Relaxed point defects in CsTmW2O8 (C2/c)

Each is one defect in a periodic cell, named by the atoms that it adds and removes. Nearby atoms may have rearranged, and its site needn't be the most stable one. Unless it was free, the lattice is the bulk crystal's, which may come from another functional.

Tm in place of one O atom (Cs8O63Tm9W16, charge +5), loosely relaxed in r2SCAN:
96
Lattice="-10.742 0 -0.0714 -0.8704 0 -11.5169 4.9358 -10.4673 -5.7228" pbc="T T T"
O 1.837 -9.842 -16.855
O -4.478 -10.231 -16.095
O -0.774 -9.685 -16.133
Tm -2.178 -7.977 -15.668
O -0.266 -6.939 -15.15
O -3.392 -6.415 -14.655
O -6.843 -9.515 -14.573
O 1.183 -9.389 -14.139
O -6.148 -5.889 -14.098
O -1.973 -8.839 -13.658
O 1.969 -6.097 -13.248
W -2.837 -5.271 -13.153
W 2.691 -10.379 -13.026
Cs -4.913 -8.345 -13.027
Tm 0.364 -7.544 -12.956
Cs 0.271 -3.317 -12.987
W -7.283 -5.167 -12.929
O -1.321 -6.129 -12.719
Tm -4.589 -2.623 -12.739
O 2.73 -8.803 -12.166
O -2.642 -3.629 -12.242
O -3.966 -5.942 -11.971
O -0.402 -9.298 -11.75
O -5.915 -4.091 -11.774
O -6.711 -6.344 -11.425
O -1.106 -1.199 -11.319
O -8.642 -4.509 -11.203
O -3.187 -9.706 -11.122
O 0.839 -6.862 -10.791
O -4.262 -1.781 -10.582
O -5.88 -9.586 -10.503
O -0.511 -4.354 -10.361
W -5.42 -5.256 -10.27
Cs -7.548 -2.039 -10.162
Tm 3.276 -7.945 -10.098
Cs -2.173 -7.217 -10.099
W -4.381 -10.305 -9.953
Tm -2.244 -3.026 -10.01
O 1.76 -9.639 -9.853
W 0.992 -5.248 -9.946
W -11.074 -0.283 -9.947
W -4.242 -0.081 -9.881
O -3.856 -4.492 -9.829
O -5.36 -6.895 -9.419
O -0.755 -9.506 -9.201
O -6.487 -4.459 -9.095
O 0.086 -1.733 -8.973
O -2.593 -1.039 -8.901
O 2.37 -6.315 -8.814
O -3.969 -9.167 -8.481
O -9.197 -4.035 -8.505
O -5.652 -0.731 -8.292
O -0.357 -5.906 -8.249
O 3.644 -8.776 -7.958
O -1.818 -3.665 -7.913
O -2.965 -6.219 -7.475
O -8.309 -0.809 -7.537
W -7.868 -5.108 -7.418
Tm -4.805 -7.373 -7.282
Cs -4.645 -3.211 -7.249
Cs 0.861 -8.274 -7.148
W -1.513 -5.229 -7.071
W -6.781 -0.007 -7.105
W 3.819 -10.262 -7.007
O -6.333 -5.922 -6.959
Tm -9.812 -2.411 -7.047
O -1.916 -9.614 -6.785
O -0.82 -0.802 -6.742
O -7.753 -3.473 -6.523
O 1.81 -5.883 -6.152
O -3.483 -0.768 -6.177
O -5.482 -9.278 -6.041
O -0.117 -4.09 -5.945
O -0.867 -6.411 -5.58
O -6.211 -1.106 -5.601
O -2.803 -4.566 -5.409
O -4.226 -6.834 -5.107
O -9.285 -1.594 -4.812
W -4.581 -0.006 -4.789
O -5.403 -4.271 -4.643
W 0.476 -5.26 -4.498
Cs -7.12 -7.225 -4.39
Tm -7.138 -2.908 -4.407
Cs -1.634 -2.093 -4.254
W -3.954 -5.269 -4.238
O -8.756 -4.41 -4.123
O -4.87 -1.385 -3.489
O -0.609 -4.558 -3.281
O -7.687 -1.133 -2.751
O -3.288 -4.128 -2.724
O -10.542 -0.602 -2.395
O -6.699 -3.599 -2.265
W -6.129 -0.323 -2.225
O -2.474 -0.849 -1.738
Tm -8.829 -0.037 -1.069
O -5.25 -1.164 -0.948

Tm in place of one O atom (Cs8O63Tm9W16, charge -1), loosely relaxed in r2SCAN:
96
Lattice="-10.742 0 -0.0714 -0.8704 0 -11.5169 4.9358 -10.4673 -5.7228" pbc="T T T"
O 1.659 -9.793 -16.884
O -0.914 -9.489 -16.09
Tm -2.56 -8.085 -15.802
O -4.207 -9.632 -15.547
O -0.243 -6.928 -15.127
O -6.785 -9.784 -14.72
O -3.381 -6.348 -14.63
O 1.218 -9.333 -14.184
O -6.102 -5.898 -14.087
O -2.13 -8.874 -13.649
W 2.73 -10.387 -13.179
O 2.032 -6.117 -13.25
W -2.806 -5.16 -13.121
Cs -4.959 -8.408 -12.968
Tm 0.361 -7.644 -12.996
Cs 0.335 -3.22 -13.004
W -7.233 -5.163 -12.917
W -1.996 -10.445 -12.716
O -1.334 -6.121 -12.731
O 2.802 -8.809 -12.256
O -2.553 -3.59 -12.252
O -3.956 -5.881 -11.959
O -0.314 -9.424 -11.901
O -5.902 -4.048 -11.799
O -9.438 -0.906 -11.807
O -6.646 -6.34 -11.412
O -8.613 -4.545 -11.25
O -1.353 -1.103 -11.282
O -3.045 -9.865 -11.124
O 0.816 -6.9 -10.868
O -4.522 -1.675 -10.775
W 0.501 -10.439 -10.453
O -5.766 -9.501 -10.5
O -0.49 -4.404 -10.4
W -5.29 -5.256 -10.297
W -10.635 -0.071 -10.283
Tm -7.353 -8.079 -10.149
Cs -2.188 -7.229 -10.146
Tm -2.11 -2.805 -10.099
W 1.008 -5.306 -10.011
Cs -7.488 -2.133 -10.022
O -3.801 -4.34 -9.874
O 1.989 -9.668 -9.777
W -4.489 -0.09 -9.818
O -0.54 -9.298 -9.378
O -5.096 -6.859 -9.428
O 0.139 -1.756 -9.396
O -6.413 -4.563 -9.089
O 2.407 -6.428 -8.895
O -2.91 -1.141 -8.841
O -9.154 -4.177 -8.571
O -3.738 -9.349 -8.282
O -0.342 -5.971 -8.292
O -5.729 -0.661 -8.345
O -1.539 -3.578 -7.949
O 3.848 -8.775 -7.805
O -2.966 -5.998 -7.52
W -7.773 -5.301 -7.475
O -8.369 -1.01 -7.468
Tm 0.677 -2.448 -7.403
Cs -4.558 -3.135 -7.293
Cs 0.765 -8.444 -7.201
Tm -4.543 -7.579 -7.138
W -1.418 -5.198 -7.101
O -6.253 -6.126 -6.989
O -0.77 -0.922 -6.874
W -2.413 -10.312 -6.805
W 3.705 -10.295 -6.784
O -7.615 -3.659 -6.654
O -2.308 -8.489 -6.42
O 1.865 -6.008 -6.196
O -3.332 -0.736 -6.184
O -0.011 -4.09 -5.981
O -5.382 -9.312 -5.882
O -6.14 -1.263 -5.651
O -0.856 -6.366 -5.597
O -2.731 -4.51 -5.402
O -4.085 -6.849 -5.044
O -5.34 -4.391 -4.703
Tm -7.106 -3.196 -4.622
W 0.482 -5.336 -4.491
Cs -7.058 -7.347 -4.359
Cs -1.626 -2.075 -4.305
W -3.836 -5.249 -4.209
O -8.756 -1.695 -4.222
O -8.691 -4.562 -4.146
Tm -6.924 -0.326 -3.793
W -9.617 -0.061 -3.751
O -4.706 -1.464 -3.575
O -0.584 -4.541 -3.299
O -3.304 -4.046 -2.707
O 0.061 -0.705 -2.354
O -6.613 -3.576 -2.307
O -2.546 -0.911 -1.734
Tm -4.187 -2.263 -1.476
O -5.778 -0.718 -1.055

Tm in place of one O atom (Cs8O63Tm9W16, charge +2, atomic moments summing to 0.9 μB), loosely relaxed in r2SCAN:
96
Lattice="-10.742 0 -0.0714 -0.8704 0 -11.5169 4.9358 -10.4673 -5.7228" pbc="T T T"
O -0.875 -9.682 -16.03
Tm -2.461 -8.137 -15.734
O -4.148 -9.678 -15.439
O -0.339 -7.015 -15.188
O -6.808 -9.75 -14.745
O -3.424 -6.396 -14.656
O 1.254 -9.337 -14.148
O -6.137 -5.84 -14.137
O -2.018 -8.895 -13.528
O 2.008 -6.134 -13.321
W -2.845 -5.249 -13.172
W 2.724 -10.445 -13.067
Cs 0.243 -3.22 -13.086
Tm 0.273 -7.658 -13.019
W -7.289 -5.157 -12.969
Cs -4.932 -8.451 -12.898
Tm -4.517 -2.457 -12.875
O -1.346 -6.123 -12.766
O -2.663 -3.575 -12.317
O 2.914 -8.883 -12.173
O -3.963 -5.924 -11.974
O -5.887 -4.019 -11.871
O -0.292 -9.436 -11.775
O -9.528 -0.979 -11.685
O -6.699 -6.301 -11.485
O -8.673 -4.518 -11.352
O -1.349 -1.007 -11.201
O -3.059 -9.854 -10.963
O 0.699 -6.877 -10.965
O -4.349 -1.659 -10.774
O -0.564 -4.37 -10.498
W -5.363 -5.193 -10.357
O -5.714 -9.676 -10.293
W -10.596 -0.079 -10.181
Tm -7.203 -8.08 -10.137
Cs -2.164 -7.29 -10.137
W 0.926 -5.285 -10.143
Tm -2.165 -2.816 -10.105
Cs -7.425 -2.008 -10.138
O -3.849 -4.333 -9.912
W -4.258 -0.019 -9.898
O 1.833 -9.494 -9.774
W -4.159 -10.364 -9.603
O -5.257 -6.825 -9.491
O -10.517 -1.699 -9.367
O -0.836 -9.795 -9.273
O -6.497 -4.488 -9.182
O 2.361 -6.435 -9.008
O -2.899 -1.138 -8.8
O 1.486 -4.179 -8.637
O -3.878 -8.906 -8.373
O -0.381 -5.974 -8.348
O -5.683 -0.739 -8.191
O -1.569 -3.578 -7.998
O -6.815 -8.625 -7.775
O -3.01 -5.977 -7.573
W -7.935 -5.302 -7.621
Tm -9.972 -2.516 -7.459
Cs -4.567 -3.176 -7.317
O -8.294 -0.959 -7.326
Cs 0.639 -8.545 -7.216
Tm -4.756 -7.325 -7.198
W -1.453 -5.198 -7.156
O -6.346 -5.852 -6.993
W 4.013 -10.283 -6.914
W -3.09 -10.056 -6.899
O -0.745 -0.91 -6.895
W -6.772 -0.052 -6.949
O -7.933 -3.576 -6.835
O -2.356 -8.511 -6.283
O 1.781 -6.056 -6.322
O -3.324 -0.766 -6.114
O -5.046 -9.312 -5.984
O -0.038 -4.122 -6.018
O -0.909 -6.395 -5.647
O -2.74 -4.486 -5.43
O -6.11 -1.286 -5.45
O 2.587 -9.705 -5.343
O -4.231 -6.748 -5.097
Tm -7.245 -3.295 -4.931
O -5.35 -4.249 -4.706
W -4.486 0.001 -4.593
W 0.406 -5.392 -4.544
Cs -7.071 -7.293 -4.412
W -3.881 -5.196 -4.263
Cs -1.402 -2.001 -4.273
O 2 -4.644 -4.155
O -8.489 -1.698 -4.04
O -4.359 -1.522 -3.43
O -0.624 -4.591 -3.347
Tm -6.493 -1.38 -2.96
O -3.257 -4.087 -2.746
O -10.37 -0.537 -2.365
O -6.685 -3.516 -2.345
O -2.328 -0.81 -1.751
O -6.369 -0.468 -1.143

Tm in place of one O atom (Cs8O63Tm9W16, charge +4, atomic moments summing to 1 μB), loosely relaxed in r2SCAN:
96
Lattice="-10.742 0 -0.0714 -0.8704 0 -11.5169 4.9358 -10.4673 -5.7228" pbc="T T T"
O 1.847 -9.825 -16.865
O -4.456 -10.221 -16.083
O -0.761 -9.679 -16.142
Tm -2.197 -8.001 -15.698
O -0.287 -6.942 -15.162
O -3.403 -6.42 -14.667
O -6.819 -9.494 -14.598
O 1.211 -9.364 -14.172
O -6.158 -5.899 -14.105
O -2.001 -8.863 -13.691
O 1.962 -6.1 -13.247
W -2.853 -5.269 -13.16
W 2.695 -10.381 -13.013
Cs -4.901 -8.369 -13.011
Tm 0.35 -7.568 -12.96
Cs 0.259 -3.316 -12.996
W -7.289 -5.17 -12.934
W -1.786 -10.466 -12.801
Tm -4.631 -2.58 -12.802
O -1.336 -6.127 -12.732
O -2.67 -3.622 -12.267
O 2.753 -8.784 -12.178
O -3.972 -5.95 -11.972
O -0.411 -9.297 -11.802
O -5.91 -4.094 -11.79
O -6.716 -6.341 -11.43
O -1.11 -1.194 -11.316
O -8.647 -4.501 -11.207
O -3.17 -9.722 -11.095
O 0.813 -6.847 -10.804
O -4.243 -1.766 -10.61
O -5.853 -9.594 -10.48
W 0.372 -10.44 -10.446
O -0.517 -4.339 -10.369
W -5.417 -5.249 -10.284
Tm 3.298 -7.961 -10.103
Cs -2.163 -7.24 -10.102
Cs -7.565 -2.051 -10.069
W 0.983 -5.243 -9.954
Tm -2.259 -3.004 -10.034
W -4.358 -10.326 -9.929
W -11.062 -0.271 -9.948
W -4.23 -0.073 -9.88
O 1.827 -9.64 -9.849
O -3.856 -4.485 -9.836
O -5.352 -6.892 -9.436
O -0.751 -9.537 -9.138
O -6.484 -4.468 -9.099
O 0.102 -1.731 -8.983
O -2.579 -1.027 -8.915
O 2.365 -6.317 -8.829
O -3.97 -9.152 -8.468
O -9.207 -4.039 -8.503
O -0.364 -5.904 -8.261
O -5.613 -0.724 -8.293
O 3.681 -8.756 -7.939
O -1.832 -3.666 -7.933
O -2.974 -6.215 -7.487
O -8.258 -0.833 -7.473
W -7.88 -5.112 -7.425
Tm -4.815 -7.377 -7.296
Cs 0.862 -8.285 -7.165
Cs -4.645 -3.197 -7.244
W -1.521 -5.224 -7.085
W 3.832 -10.256 -6.996
O -6.344 -5.929 -6.966
Tm -9.82 -2.382 -7.041
O -1.888 -9.598 -6.768
O -0.777 -0.786 -6.751
O -7.753 -3.484 -6.526
O 1.796 -5.888 -6.161
O -3.45 -0.746 -6.221
O -5.466 -9.277 -6.023
O -0.129 -4.09 -5.958
O -0.88 -6.413 -5.593
O -6.168 -1.118 -5.554
O -2.813 -4.567 -5.42
O -4.237 -6.836 -5.12
O -9.295 -1.612 -4.822
O -5.412 -4.269 -4.647
W 0.456 -5.265 -4.507
Cs -7.133 -7.222 -4.393
Tm -7.16 -2.897 -4.417
Cs -1.659 -2.073 -4.276
W -3.964 -5.271 -4.247
O -8.773 -4.417 -4.133
O -0.627 -4.553 -3.294
O -4.799 -1.361 -3.301
O -7.745 -1.123 -2.783
O -3.304 -4.136 -2.737
O -10.532 -0.603 -2.382
O -6.715 -3.608 -2.282
W -6.145 -0.396 -2.189
O -2.469 -0.831 -1.729
Tm -8.8 -0.011 -1.059
O -5.401 -1.287 -0.847

Tm in place of one Cs atom (Cs7O64Tm9W16, charge +2), loosely relaxed in r2SCAN:
96
Lattice="-10.742 0 -0.0714 -0.8704 0 -11.5169 4.9358 -10.4673 -5.7228" pbc="T T T"
O -0.941 -9.498 -16.126
W -5.824 -10.464 -16.03
Tm -2.674 -8.129 -15.99
O -4.318 -9.57 -15.586
O 0.048 -6.784 -15.015
O 3.86 -9.717 -14.737
O -3.39 -6.535 -14.504
O 1.133 -9.31 -14.231
O -5.912 -6.246 -13.896
O -2.547 -8.808 -13.678
O -8.579 -6.1 -13.235
W 2.462 -10.408 -13.132
W -2.583 -5.162 -13.134
Tm -4.436 -7.812 -12.982
W -2.038 -10.423 -12.869
Tm 0.559 -7.625 -12.901
Cs 0.479 -3.185 -12.931
W -7.049 -5.302 -12.79
O -1.163 -6.159 -12.691
O 2.618 -8.78 -12.263
O -2.411 -3.709 -12.128
O -3.758 -6.098 -11.969
O -0.613 -9.288 -11.804
O -5.718 -4.175 -11.731
O -3.56 -9.478 -11.387
O -6.415 -6.522 -11.328
O -1.318 -1.135 -11.341
O -8.374 -4.616 -11.162
O -4.717 -1.561 -10.911
O 1.023 -6.909 -10.721
O -6.003 -9.557 -10.413
O -0.273 -4.366 -10.307
W -5.141 -5.271 -10.168
Cs -7.537 -2.047 -10.153
W -4.473 -10.403 -10.072
Tm 3.085 -8.112 -10.079
Cs -1.971 -7.235 -10.018
Tm -1.923 -2.837 -10.011
W -4.397 -0.01 -10.032
O 1.478 -9.647 -9.854
W 1.217 -5.27 -9.875
O -3.656 -4.324 -9.827
O -10.597 -1.641 -9.46
O -4.846 -6.823 -9.296
O -1.108 -9.767 -9.091
O -6.287 -4.547 -9.017
O -3.03 -1.13 -8.924
O 2.515 -6.378 -8.772
O -3.809 -9.315 -8.557
O -9.004 -4.084 -8.44
O -5.813 -0.581 -8.327
O -0.195 -5.907 -8.201
O 3.576 -8.916 -7.966
O -1.466 -3.55 -7.875
O -8.383 -0.972 -7.56
W -2.487 -10.451 -7.448
O -2.815 -6.051 -7.43
W -7.647 -5.215 -7.317
Cs 0.738 -8.432 -7.232
Tm -4.427 -7.613 -7.204
Cs -4.522 -3.163 -7.2
Tm 0.623 -2.367 -7.233
W 3.88 -10.463 -7.089
W -1.302 -5.184 -7.015
O -0.988 -0.844 -6.974
O -6.183 -6.19 -6.947
O -2.316 -8.801 -6.6
O -7.342 -3.669 -6.429
O -3.612 -0.667 -6.238
O 1.933 -5.911 -6.059
O -5.482 -9.323 -6.047
O 0.003 -4.071 -5.903
O -6.449 -1.057 -5.628
O -0.765 -6.374 -5.501
O 2.545 -9.775 -5.411
O -2.708 -4.539 -5.324
O -9.592 -1.499 -5.221
O -3.904 -6.932 -5.036
W -4.972 -0.02 -4.589
O -5.328 -4.505 -4.537
Cs -6.99 -7.289 -4.367
W 0.636 -5.27 -4.426
Tm -6.92 -2.85 -4.35
Cs -1.753 -2.035 -4.367
W -3.791 -5.313 -4.155
O -8.684 -4.255 -4.085
O -4.843 -1.69 -3.776
O -0.58 -4.584 -3.215
O -7.99 -1.116 -3.241
O -3.227 -4.165 -2.63
O 0.084 -0.689 -2.562
O -6.298 -3.718 -2.194
O -2.52 -0.992 -1.741
Tm -4.279 -2.384 -1.505
O -5.922 -0.894 -1.315
O -8.494 -0.677 -0.486

Tm in place of one W atom (Cs8O64Tm9W15, charge -3), loosely relaxed in r2SCAN:
96
Lattice="-10.742 0 -0.0714 -0.8704 0 -11.5169 4.9358 -10.4673 -5.7228" pbc="T T T"
O -0.921 -9.644 -16.146
Tm -2.494 -8.141 -15.849
O -4.148 -9.586 -15.638
O -0.102 -6.858 -15.105
O -6.743 -9.767 -14.942
O -3.374 -6.398 -14.625
O 1.08 -9.254 -14.33
O -6.1 -5.942 -14.037
O -2.105 -8.843 -13.702
O 2.018 -5.993 -13.211
Tm 2.612 -10.436 -13.087
W -2.77 -5.252 -13.103
Cs -5.065 -8.469 -13.006
Tm 0.58 -7.699 -12.851
Cs 0.382 -3.163 -12.947
W -1.842 -10.414 -12.81
W -7.192 -5.175 -12.846
O -1.282 -6.154 -12.69
O -2.552 -3.652 -12.244
O 2.47 -8.532 -12.095
O -3.902 -5.974 -11.912
O -5.825 -4.088 -11.753
O -0.518 -9.323 -11.694
O -1.25 -1.154 -11.354
O -6.618 -6.354 -11.335
O -3.253 -9.726 -11.15
O -8.543 -4.5 -11.164
O -4.59 -1.611 -10.951
O 0.812 -6.812 -10.71
O -5.854 -9.595 -10.38
W -10.564 -0.063 -10.368
O -0.42 -4.297 -10.31
W -5.252 -5.275 -10.241
Tm 3.147 -8.109 -10.13
Cs -2.059 -7.318 -10.067
Tm -2.132 -2.833 -10.125
Cs -7.454 -2.015 -10.124
W -4.289 -0.035 -9.993
W 1.074 -5.213 -9.894
O -3.768 -4.332 -9.856
O 1.527 -9.565 -9.663
O -10.366 -1.644 -9.49
O -4.994 -6.844 -9.362
O -6.367 -4.538 -9.052
O -1.073 -9.833 -9.007
O -3.056 -1.228 -9.004
O 2.437 -6.37 -8.825
O -3.763 -9.305 -8.482
O -9.062 -4.09 -8.459
O -5.667 -0.7 -8.259
O -0.274 -5.906 -8.234
O -1.681 -3.632 -7.959
O 3.719 -8.849 -7.918
O -2.884 -6.134 -7.45
O -8.267 -0.866 -7.517
W -2.281 -10.388 -7.436
W -7.718 -5.216 -7.379
Cs 0.771 -8.409 -7.199
Tm -4.534 -7.625 -7.222
Cs -4.573 -3.165 -7.215
Tm -9.924 -2.29 -7.202
W -1.403 -5.178 -7.055
W 3.946 -10.428 -7.049
O -6.226 -6.156 -6.984
O -0.627 -0.964 -6.813
O -2.173 -8.79 -6.523
O -7.472 -3.643 -6.495
O -5.401 -9.321 -6.064
O 1.901 -5.948 -6.123
O -0.047 -4.099 -5.966
O -3.653 -0.821 -5.886
O -6.315 -1.146 -5.564
O -0.823 -6.383 -5.535
O 2.618 -9.767 -5.423
O -2.759 -4.533 -5.385
O -4.107 -6.854 -5.062
O -9.352 -1.666 -5.042
O -5.367 -4.344 -4.59
W -4.75 -0.141 -4.555
Cs -7.038 -7.309 -4.357
W 0.543 -5.284 -4.445
Tm -7.056 -2.813 -4.344
Cs -1.639 -2.071 -4.332
W -3.872 -5.263 -4.19
W -9.275 -0.02 -4.232
O -8.702 -4.352 -4.117
O -4.738 -1.689 -3.552
O -0.572 -4.548 -3.251
O -7.915 -1.143 -3.113
O -3.286 -4.117 -2.679
O 0.137 -0.7 -2.512
O -6.501 -3.568 -2.183
O -2.459 -0.921 -1.754
Tm -4.166 -2.366 -1.477
O -5.798 -0.884 -1.181
O -8.389 -0.656 -0.507

Tm in place of one W atom (Cs8O64Tm9W15, charge -2, atomic moments summing to 0.8 μB), relaxed in r2SCAN:
96
Lattice="-10.742 0 -0.0714 -0.8704 0 -11.5169 4.9358 -10.4673 -5.7228" pbc="T T T"
O -0.916 -9.629 -16.145
Tm -2.514 -8.135 -15.859
O -4.163 -9.598 -15.632
O -0.095 -6.856 -15.098
O -6.756 -9.757 -14.904
O -3.369 -6.395 -14.618
O 1.07 -9.245 -14.309
O -6.095 -5.933 -14.038
O -2.099 -8.845 -13.713
O 2.02 -5.994 -13.212
Tm 2.537 -10.353 -13.104
W -2.771 -5.24 -13.098
Cs -5.041 -8.427 -13.012
Cs 0.377 -3.166 -12.952
Tm 0.534 -7.657 -12.87
W -1.821 -10.408 -12.815
W -7.191 -5.171 -12.846
O -1.281 -6.143 -12.687
O -2.559 -3.64 -12.242
O 2.469 -8.515 -12.097
O -3.899 -5.965 -11.908
O -0.515 -9.321 -11.704
O -5.826 -4.085 -11.747
O -6.62 -6.353 -11.335
O -1.238 -1.158 -11.332
O -3.268 -9.739 -11.159
O -8.551 -4.508 -11.169
O -4.591 -1.61 -10.939
O 0.796 -6.815 -10.718
O -5.895 -9.631 -10.427
O -0.422 -4.289 -10.312
W -10.587 -0.069 -10.333
W -5.255 -5.279 -10.238
Tm 3.149 -8.106 -10.123
Cs -2.067 -7.324 -10.063
Tm -2.141 -2.836 -10.115
Cs -7.452 -2.014 -10.14
W -4.298 -0.035 -9.997
W 1.06 -5.22 -9.907
O -3.77 -4.338 -9.845
O 1.523 -9.556 -9.664
O -5.006 -6.852 -9.36
O -10.394 -1.636 -9.394
O -1.087 -9.849 -9.018
O -6.371 -4.542 -9.047
O -3.045 -1.208 -8.998
O 2.431 -6.373 -8.821
O -3.785 -9.315 -8.497
O -9.047 -4.099 -8.478
O -5.653 -0.697 -8.267
O -0.277 -5.892 -8.239
O 3.719 -8.855 -7.911
O -1.662 -3.598 -7.927
O -2.886 -6.114 -7.457
O -8.24 -0.88 -7.52
W -2.308 -10.408 -7.439
W -7.707 -5.243 -7.387
Cs 0.754 -8.416 -7.2
Tm -4.514 -7.629 -7.212
Cs -4.579 -3.167 -7.216
Tm -9.723 -2.433 -7.196
W -1.402 -5.167 -7.053
W 3.948 -10.428 -7.04
O -6.21 -6.149 -6.969
O -0.537 -0.96 -6.877
O -2.2 -8.799 -6.542
O -7.532 -3.629 -6.515
O 1.912 -5.963 -6.128
O -5.401 -9.325 -6.036
O -0.022 -4.099 -5.968
O -3.633 -0.804 -5.892
O -6.302 -1.154 -5.57
O -0.822 -6.375 -5.538
O 2.618 -9.767 -5.416
O -2.752 -4.529 -5.381
O -4.077 -6.863 -5.057
O -9.425 -1.657 -5.08
O -5.364 -4.358 -4.601
W -4.755 -0.138 -4.544
Cs -7.03 -7.302 -4.357
W 0.549 -5.285 -4.441
Tm -7.025 -2.831 -4.338
Cs -1.644 -2.086 -4.321
W -3.863 -5.267 -4.187
W -9.296 -0.019 -4.242
O -8.697 -4.346 -4.125
O -4.712 -1.692 -3.555
O -0.567 -4.545 -3.254
O -7.94 -1.157 -3.137
O -3.278 -4.11 -2.684
O 0.13 -0.699 -2.513
O -6.504 -3.565 -2.185
O -2.453 -0.926 -1.739
Tm -4.164 -2.367 -1.472
O -5.812 -0.886 -1.191
O -8.4 -0.67 -0.496

W in place of one O atom (Cs8O63Tm8W17, charge +2), loosely relaxed in r2SCAN:
96
Lattice="-10.742 0 -0.0714 -0.8704 0 -11.5169 4.9358 -10.4673 -5.7228" pbc="T T T"
O -0.808 -9.592 -16.105
Tm -2.4 -8.043 -15.746
O -4.044 -9.636 -15.476
O -0.197 -6.884 -15.115
O -6.848 -9.756 -14.826
O -3.39 -6.368 -14.624
O 1.199 -9.337 -14.186
O -6.117 -5.926 -14.049
O -1.983 -8.814 -13.648
O 2.01 -6.103 -13.19
W 2.607 -10.418 -13.101
W -2.825 -5.187 -13.114
Cs -4.995 -8.378 -12.972
Tm 0.338 -7.61 -12.961
W -7.221 -5.196 -12.86
Cs 0.35 -3.442 -12.942
W -1.819 -10.448 -12.834
O -1.306 -6.082 -12.712
O 2.787 -8.829 -12.226
O -2.607 -3.584 -12.247
O -3.924 -5.921 -11.924
O -5.857 -4.091 -11.763
O -0.482 -9.332 -11.717
O -1.044 -1.141 -11.46
O -6.645 -6.365 -11.348
O -8.57 -4.539 -11.159
O -3.227 -9.765 -11.071
O 0.879 -6.883 -10.789
O -4.47 -1.658 -10.813
O -5.876 -9.597 -10.429
O -0.441 -4.366 -10.33
W -5.285 -5.251 -10.243
Tm 3.223 -8.051 -10.106
Cs -2.119 -7.257 -10.114
Tm -2.125 -2.905 -10.088
Cs -7.47 -2.067 -10.132
W -10.469 -0.058 -10.127
W -4.28 -0.065 -9.956
W 1.058 -5.285 -9.909
O 1.571 -9.571 -9.794
O -3.777 -4.347 -9.837
O -5.069 -6.851 -9.385
O -10.372 -1.672 -9.346
O -1.113 -9.803 -9.119
O -6.394 -4.518 -9.055
O -2.908 -1.157 -8.874
O 2.429 -6.374 -8.813
O -9.113 -4.093 -8.476
O -3.943 -9.358 -8.325
O -0.296 -5.948 -8.255
O -5.655 -0.712 -8.31
O -1.625 -3.619 -7.953
O 3.828 -8.78 -7.91
O -2.909 -6.127 -7.49
O -8.277 -0.848 -7.488
W -2.018 -10.192 -7.402
W -7.763 -5.168 -7.378
Cs 0.857 -8.368 -7.199
Tm -4.621 -7.468 -7.211
Cs -4.57 -3.177 -7.224
Tm -9.911 -2.393 -7.227
W -1.413 -5.204 -7.077
W 3.815 -10.333 -7.013
O -6.256 -6.061 -6.954
O -0.867 -0.898 -6.933
O -7.581 -3.572 -6.498
O -2.09 -8.752 -6.361
O -3.497 -0.656 -6.172
O 1.879 -5.928 -6.127
O -5.193 -9.352 -5.974
O -0.054 -4.094 -5.975
O -0.823 -6.372 -5.567
O -6.231 -1.157 -5.598
O 2.682 -9.818 -5.382
O -2.779 -4.571 -5.405
O -4.153 -6.856 -5.061
O -9.435 -1.652 -5.093
O -5.388 -4.328 -4.61
W -4.795 -0.068 -4.559
W 0.52 -5.265 -4.472
Tm -7.033 -2.898 -4.352
Cs -1.754 -2.104 -4.396
Cs -7.055 -7.293 -4.349
W -9.349 -0.048 -4.274
W -3.897 -5.273 -4.207
O -8.714 -4.367 -4.114
O -4.681 -1.628 -3.627
O -0.589 -4.524 -3.291
O -8.103 -1.11 -2.868
O -3.309 -4.093 -2.695
O -0.062 -0.895 -2.626
O -6.582 -3.592 -2.201
O -2.553 -0.882 -1.751
Tm -4.097 -2.396 -1.459
W -9.369 -0.463 -1.32
O -5.731 -0.879 -1.103
